Relaxed structures: Sb3Ti on amorphous HfO2

The learned potential PET-MAD made the oxide and the electrode by melting and quenching. DFT then relaxed the atoms toward forces of 0.1 eV/Å.

A periodic stack of oxide and electrode (Hf42O84Sb35Ti11), relaxed in r2SCAN:
172
Lattice="10.5 0 0 0 10.5 0 0 0 27.5414" pbc="T T T"
O 9.729 0.146 0.089
O 3.888 3.694 0.112
Hf 2.949 1.866 0.247
O 1.681 5.867 0.33
Hf 6.525 2.885 0.593
O 8.482 3.488 0.559
Hf 5.515 10.304 0.602
Hf 5.884 6.968 0.753
O 4.331 8.626 0.838
O 1.512 8.44 0.901
O 7.05 8.856 0.996
O 4.035 6.2 1.062
O 9.871 5.489 1.175
O 4.838 1.675 1.411
O 9.616 8.22 1.379
O 2.262 0.462 1.582
Hf 0.029 3.605 1.586
Hf 0.233 10.001 1.695
O 7.505 6.19 1.803
O 2.091 3.039 1.874
Hf 0.59 6.876 2.013
Hf 3.62 4.518 2.102
O 5.618 4.058 2.175
O 10.426 1.631 2.274
O 7.267 2.244 2.559
O 5.572 10.219 2.675
Hf 7.987 8.178 2.754
O 8.881 10.105 2.834
O 5.704 7.587 2.941
O 1.037 5.026 3.054
Hf 4.136 8.817 3.089
O 2.406 7.543 3.208
Hf 7.283 4.479 3.306
Hf 2.095 1.462 3.406
Hf 5.504 1.662 3.486
O 9.196 3.656 3.543
Hf 8.876 1.408 3.704
O 3.722 2.821 3.711
O 9.64 7.25 3.699
O 1.008 10.129 3.725
O 3.91 5.436 3.843
O 3.73 0.306 4.23
O 7.4 6.016 4.553
O 7.03 0.943 4.718
O 0.894 2.355 4.709
O 6.085 3.574 4.667
O 7.411 8.641 4.679
Hf 0.446 4.257 4.845
Hf 2.752 6.739 5.056
O 4.178 8.262 5.101
Hf 4.218 3.986 5.422
O 9.426 0.586 5.48
Hf 5.965 7.112 5.486
O 1.04 7.626 5.648
Hf 0.541 9.623 5.627
O 2.205 4.792 5.656
Hf 9.043 6.978 5.707
Hf 7.671 10.02 6.043
O 9.777 5.215 6.08
O 4.605 5.836 6.235
Hf 4.011 0.248 6.336
O 4.189 2.179 6.306
O 9.367 8.837 6.556
O 2.087 10.277 6.566
O 5.818 9.99 6.75
O 7.314 7.215 6.83
Sb 1.571 5.078 9.113
Sb 1.464 8.001 9.35
Sb 4.349 8.074 9.332
Sb 3.644 0.621 9.37
Sb 1.109 2.005 9.637
Sb 5.294 5.537 10.403
Sb 5.765 2.167 10.714
Sb 7.428 9.301 10.71
Ti 3.285 3.443 10.896
Ti 2.939 6.547 11.392
Ti 4.824 9.839 11.644
Sb 10.124 0.377 11.691
Sb 0.514 4.63 11.675
Sb 8.435 7.064 12.306
Sb 0.728 8.014 12.278
Sb 2.566 0.933 12.505
Ti 7.434 0.983 12.539
Sb 5.266 7.342 12.814
Ti 4.818 2.438 13.384
Sb 3.061 4.671 13.386
Sb 8.16 3.302 13.724
Sb 5.493 10.297 14.241
Sb 8.433 9.609 14.481
Ti 7.291 6.841 14.892
Sb 5.822 4.396 15.231
Sb 2.89 1.533 15.332
Sb 1.038 3.826 15.404
Sb 1.895 9.195 15.494
Ti 7.053 1.594 15.732
Sb 10.093 6.563 15.706
Sb 4.458 7.366 16.061
Ti 8.675 4.21 16.431
Sb 9.657 1.44 16.699
Ti 6.571 9.102 16.661
Ti 9.51 9.052 16.863
Sb 7.873 6.692 17.714
Sb 5.274 0.911 17.885
Sb 6.215 3.675 17.941
Sb 2.163 4.494 17.938
Sb 1.93 10.221 18.201
Sb 8.003 0.265 18.734
Ti 0.102 6.421 18.665
Sb 10.146 3.382 18.769
Sb 5.269 7.827 18.808
Sb 2.417 7.655 19.585
Sb 10.3 9.1 19.671
O 10.143 5.934 20.426
O 2.65 1.021 20.661
O 7.023 4.665 20.693
O 7.48 8.021 21.101
Hf 8.147 6.212 21.191
Hf 1.255 2.241 21.313
O 5.43 10.15 21.433
O 1.784 4.153 21.514
O 9.975 1.838 21.883
Hf 4.03 0.825 22.072
O 4.557 2.935 22.075
Hf 0.955 5.956 22.178
Hf 6.236 4.078 22.399
Hf 6.821 9.237 22.524
O 8.889 9.899 22.622
O 2.965 6.029 22.816
O 9.473 6.005 22.798
O 6.948 5.93 22.897
O 2.231 2.017 23.114
O 7.838 3.209 23.139
O 2.976 9.717 23.069
O 1.032 7.766 23.242
Hf 3.076 3.959 23.272
O 6.846 0.69 23.442
Hf 8.819 1.306 23.374
O 5.246 8.05 23.568
Hf 3.161 7.806 23.84
O 0.886 4.735 23.91
O 4.96 4.663 23.989
Hf 9.987 8.848 24.008
O 4.446 1.058 24.176
Hf 9.116 4.56 24.195
O 7.897 8.252 24.183
O 0.386 0.164 24.454
Hf 2.727 0.268 24.833
O 9.714 2.697 24.755
Hf 6.555 6.936 24.76
O 2.95 3.761 25.319
O 7.517 5.132 25.282
O 8.457 0.47 25.396
Hf 6.139 0.896 25.358
O 2.416 6.519 25.49
O 2.943 8.924 25.603
O 9.849 8.471 25.905
O 6.013 2.833 26.046
Hf 4.855 4.504 26.01
Hf 1.352 4.896 26.031
O 9.89 5.319 25.956
Hf 10.288 1.37 26.129
O 6.25 9.527 26.133
O 4.978 6.648 26.175
O 1.741 1.054 26.401
O 4.244 0.691 26.671
O 7.502 7.236 26.745
Hf 8.273 9.28 26.794
O 0.647 3.144 27.215
Hf 8.364 5.448 27.324
Hf 2.873 7.499 27.273
O 7.005 0.991 27.505
O 6.316 4.935 27.502

A periodic stack of oxide and electrode (Hf42O84Sb35Ti11), relaxed in r2SCAN:
172
Lattice="10.5 0 0 0 10.5 0 0 0 27.2708" pbc="T T T"
O 2.732 1.461 0.028
O 4.441 9.438 0.144
O 5.362 3.856 0.17
Hf 1.103 0.187 0.343
O 9.473 0.309 0.401
O 9.236 7.615 0.373
O 7.131 9.134 0.432
O 7.66 5.557 0.489
Hf 4.308 5.665 0.595
Hf 7.703 3.607 0.677
O 2.87 7.169 0.776
Hf 0.717 7.216 1.047
O 5.406 1.396 1.261
Hf 3.647 2.792 1.302
O 9.61 2.983 1.263
Hf 7.451 7.432 1.539
O 5.424 7.126 1.575
O 1.661 3.265 1.874
O 2.349 9.55 1.871
Hf 4.188 8.773 2.075
O 0.769 0.697 2.279
Hf 9.374 1.251 2.325
O 4.135 4.672 2.342
O 7.324 3.039 2.567
O 0.562 5.806 2.566
O 10.462 8.315 2.642
O 7.716 0.442 3.112
Hf 5.95 1.524 3.234
O 7.208 8.392 3.247
O 4.007 2.352 3.274
O 7.984 5.989 3.26
O 4.949 10.15 3.306
Hf 0.883 4 3.616
Hf 1.318 9.593 3.63
O 9.672 2.704 3.806
O 3.297 8.249 3.851
Hf 9.979 6.867 4.122
O 9.968 0.059 4.29
Hf 4.209 4.211 4.325
Hf 8.07 4.05 4.466
O 2.369 5.022 4.622
O 6.039 3.251 4.672
O 9.97 4.983 4.808
O 4.804 6.117 4.803
Hf 6.761 6.912 4.8
Hf 7.896 9.744 4.856
O 2.512 0.1 5.008
O 1.056 7.799 4.975
O 1.304 2.574 5.086
O 6.28 0.712 5.216
O 8.674 7.88 5.236
Hf 2.889 6.979 5.376
Hf 4.522 9.763 5.381
Hf 9.903 1.631 5.645
O 6.253 8.696 5.646
O 7.352 5.354 5.757
O 8.202 2.658 5.98
O 3.927 3.122 6.14
Hf 2.49 1.586 6.347
Hf 5.799 2.237 6.511
O 3.701 8.345 6.465
O 8.869 0.041 6.585
O 4.351 0.752 6.795
O 0.665 1.25 7.182
Ti 9.802 0.035 8.307
Sb 2.572 6.641 8.67
Sb 9.033 4.685 8.757
Sb 1.859 9.404 8.887
Sb 6.157 4.283 9.015
Sb 6.908 1.221 9.069
Sb 5.232 7.554 9.569
Sb 8.299 8.555 9.604
Sb 10.398 2.333 9.895
Sb 4.67 0.022 10.465
Sb 1.306 5.37 11.03
Ti 8.444 0.467 11.16
Ti 7.865 3.386 11.172
Sb 0.2 9.349 11.221
Sb 8.716 6.173 11.281
Ti 5.818 5.667 11.622
Sb 3.761 3.873 11.685
Sb 3.189 7.112 12.343
Sb 6.246 1.514 12.678
Sb 10.028 2.518 12.673
Sb 6.246 7.504 13.68
Sb 7.035 4.317 13.8
Sb 8.147 9.983 13.803
Sb 3.168 2.67 14.202
Ti 4.48 5.245 14.378
Sb 2.632 7.219 15.18
Sb 1.313 4.63 15.365
Sb 5.261 9.948 15.424
Ti 5.792 2.207 15.565
Sb 8.722 2.242 15.723
Sb 8.318 7.379 15.762
Ti 5.491 7.427 16.52
Ti 7.578 4.75 16.589
Ti 7.819 10.127 16.622
Sb 4.559 4.612 16.913
Sb 3.528 1.326 17.416
Sb 9.89 5.657 17.925
Sb 10.265 9.332 17.926
Sb 1.578 3.539 18.136
Sb 3.6 8.778 18.204
Sb 6.518 1.855 18.323
Sb 9.54 1.676 18.438
Sb 6.414 5.739 18.942
Sb 6.321 9.32 18.924
Ti 8.443 7.622 19.084
Ti 4.153 3.42 19.419
O 1.509 7.135 20.326
O 1.381 0.184 20.499
O 3.544 4.866 20.685
O 3.979 2.067 20.806
Hf 1.441 5.27 20.871
O 8.95 7.896 20.879
Hf 0.693 8.855 20.989
O 1.189 3.121 21.4
O 7.582 1.136 21.629
Hf 2.216 1.437 21.7
O 6.147 3.727 21.731
Hf 5.156 5.561 21.661
O 10.017 5.078 21.767
Hf 7.89 9.671 21.835
Hf 5.687 1.636 22.019
O 5.737 10.068 22.104
O 4.877 7.501 22.33
O 9.862 9.749 22.436
O 2.166 9.347 22.522
O 7.102 5.892 22.676
O 0.463 7.502 22.651
Hf 9.121 6.83 22.802
O 1.957 5.109 22.895
Hf 4.154 9.285 22.989
O 3.829 0.959 23.146
Hf 0.367 3.715 23.274
Hf 7.591 3.94 23.263
O 7.558 8.281 23.254
O 1.415 1.869 23.589
O 4.633 5.369 23.615
O 6.386 2.364 23.814
O 9.148 2.586 23.84
O 9.235 5.181 24.071
Hf 0.762 8.882 24.123
Hf 5.979 6.937 24.275
Hf 2.822 5.3 24.67
O 4.846 8.651 24.746
O 2.132 7.272 24.818
O 3.67 3.343 24.937
O 9.73 7.599 24.891
Hf 2.784 1.482 25.049
O 6.85 4.665 25.022
O 1.155 4.165 25.129
O 2.465 9.948 25.111
O 10.035 10.203 25.169
O 7.534 0.018 25.506
Hf 5.551 3.101 25.49
Hf 9.079 1.539 25.59
O 4.808 1.176 25.687
O 7.379 7.261 25.699
O 4.415 6.436 25.936
Hf 8.916 5.834 26.021
Hf 8.638 8.96 26.138
Hf 3.251 8.286 26.174
O 0.578 1.821 26.269
O 9.154 3.763 26.336
O 7.216 2.122 26.637
Hf 6.02 0.226 26.954
O 1.185 8.768 26.954
O 0.221 5.698 27.081
Hf 0.729 3.715 27.205
O 2.774 4.436 27.234

A periodic stack of oxide and electrode (Hf42O84Sb35Ti11), relaxed in r2SCAN:
172
Lattice="10.5 0 0 0 10.5 0 0 0 27.366" pbc="T T T"
Hf 8.412 9.587 0.134
O 9.847 8.137 0.434
Hf 5.567 7.036 0.45
O 1.822 0.418 0.554
O 4.392 0.616 0.606
O 1.53 5.434 0.884
O 6.85 8.708 1.012
O 7.066 1.012 1.095
O 1.889 8.152 1.059
O 4.938 3.498 1.22
O 4.342 8.724 1.337
O 7.053 5.866 1.375
O 2.486 3.162 1.525
O 10.372 2.421 1.595
O 9.511 5.091 1.567
O 9.558 10.278 1.777
O 4.157 6.242 1.97
Hf 2.824 1.205 2.193
Hf 5.752 10.143 2.213
Hf 0.716 4.191 2.319
Hf 0.088 8.571 2.427
Hf 8.611 1.602 2.471
O 7.74 3.355 2.751
Hf 3.197 7.905 2.843
Hf 4.402 4.373 2.917
O 2.029 9.855 3.039
O 4.5 0.889 3.098
Hf 8.03 5.353 3.19
O 9.116 7.317 3.204
O 1.343 7.018 3.297
O 7.343 0.168 3.475
O 2.383 4.581 3.674
O 5.081 8.844 3.705
O 5.916 5.348 3.78
O 1.99 1.917 3.901
O 9.913 4.304 4.009
O 9.502 1.436 4.359
O 10.335 9.298 4.378
O 4.642 3.12 4.591
Hf 1.229 0.21 4.842
O 3.232 7.648 4.874
Hf 1.829 6.165 5.143
O 7.799 6.182 5.181
Hf 9.178 7.702 5.242
Hf 7.823 0.381 5.368
Hf 2.646 3.221 5.484
Hf 4.55 9.232 5.585
Hf 9.865 3.069 5.652
Hf 5.62 5.92 5.743
O 3.6 5.231 5.823
O 5.853 0.438 5.863
O 2.749 10.111 5.868
O 1.061 4.338 6.011
O 0.868 1.825 6.106
O 7.852 2.309 6.115
O 0.285 7.003 6.058
O 8.315 9.21 6.203
Hf 5.668 2.58 6.259
O 5.422 7.747 6.507
O 6.114 4.407 6.824
O 3.775 2.403 6.955
Sb 2.475 1.286 8.548
Sb 9.895 3.203 8.892
Sb 4.861 10.334 9.166
Sb 6.095 2.375 9.595
Sb 2.139 4.017 9.601
Sb 1.949 7.621 9.629
Sb 8.235 5.256 9.871
Sb 4.692 6.232 10.158
Sb 8.575 1.232 10.583
Sb 1.349 10.29 10.868
Ti 3.706 1.554 11.262
Ti 3.887 8.849 11.313
Sb 6.694 8.208 11.386
Sb 10.355 6.482 11.475
Ti 2.402 5.391 12.047
Sb 4.757 3.852 12.349
Sb 7.939 5.007 12.773
Sb 5.295 0.216 13.002
Ti 5.478 6.39 13.014
Sb 1.682 2.788 13.204
Ti 2.442 10.491 13.343
Sb 8.744 2.233 13.45
Ti 8.919 7.485 13.701
Sb 3.04 7.707 13.664
Sb 10.19 9.932 13.717
Sb 0.718 5.963 14.462
Sb 6.529 8.357 14.723
Ti 3.883 2.099 14.85
Sb 4.71 4.76 15.193
Ti 0.851 1.394 15.446
Sb 6.484 2.215 15.592
Ti 1.147 8.615 15.632
Sb 3.482 10.117 15.926
Ti 2.21 4.23 16.247
Ti 4.389 7.395 16.221
Sb 9.753 3.706 16.307
Sb 9.114 7.89 16.538
Sb 7.435 10.295 17.054
Sb 2.958 1.922 17.68
Sb 1.889 6.965 17.71
Sb 6.567 6.291 17.837
Sb 0.786 10.413 17.866
Sb 9.117 1.68 18.401
Sb 3.963 5.175 18.493
Sb 5.376 8.797 18.472
Sb 0.673 4.595 18.647
O 0.234 8.12 20.37
O 1.223 1.56 20.772
O 3.068 9.964 20.917
O 5.067 1.034 21.03
Hf 1.031 9.78 21.004
O 3.871 3.505 21.201
O 6.971 8.783 21.261
Hf 3.099 1.573 21.431
O 10.03 3.602 21.426
O 8.642 6.135 21.39
O 9.738 0.16 21.474
O 4.826 7.202 21.468
O 7.598 2.452 21.632
O 6.238 4.772 21.627
Hf 5.013 9.516 21.62
Hf 3.762 5.465 21.826
O 1.876 5.948 21.83
Hf 6.761 6.847 22.047
Hf 0.093 6.896 21.959
Hf 5.721 2.739 22.152
Hf 8.329 4.25 22.216
Hf 10.433 1.995 22.45
Hf 8.215 9.907 22.519
O 1.122 8.581 22.739
O 1.828 0.675 22.965
O 9.012 8.184 23.102
O 6.306 10.496 23.07
O 4.025 1.991 23.243
O 4.051 9.167 23.405
O 1.328 3.111 23.689
O 4.396 5.146 23.678
O 8.946 0.859 23.782
O 9.224 3.345 23.848
O 7.383 5.588 23.763
O 10.114 5.928 23.756
O 6.467 7.893 23.816
O 6.517 3.118 24.032
Hf 2.173 9.529 24.149
Hf 8.342 7.119 24.748
Hf 2.738 1.966 24.769
Hf 5.662 9.573 24.834
Hf 0.294 4.413 24.91
Hf 8.118 2.096 25.142
Hf 5.755 4.786 25.058
O 3.66 0.086 25.402
O 1.184 0.649 25.359
O 6.437 0.864 25.745
O 7.889 8.887 25.677
O 1.803 5.531 25.78
O 1.876 8.412 25.843
O 4.234 3.029 25.939
O 9.624 6.072 26.201
O 6.98 6.224 26.209
O 1.671 3.035 26.284
O 9.586 3.375 26.316
O 4.867 8.413 26.32
O 9.095 0.841 26.585
O 6.997 3.521 26.555
O 4.566 5.582 26.673
Hf 0.399 1.584 27.035
Hf 0.923 6.976 27.005
Hf 3.003 4.361 27.189
Hf 3.191 9.485 27.172
Hf 5.639 2.065 27.279
Hf 8.3 4.97 27.346
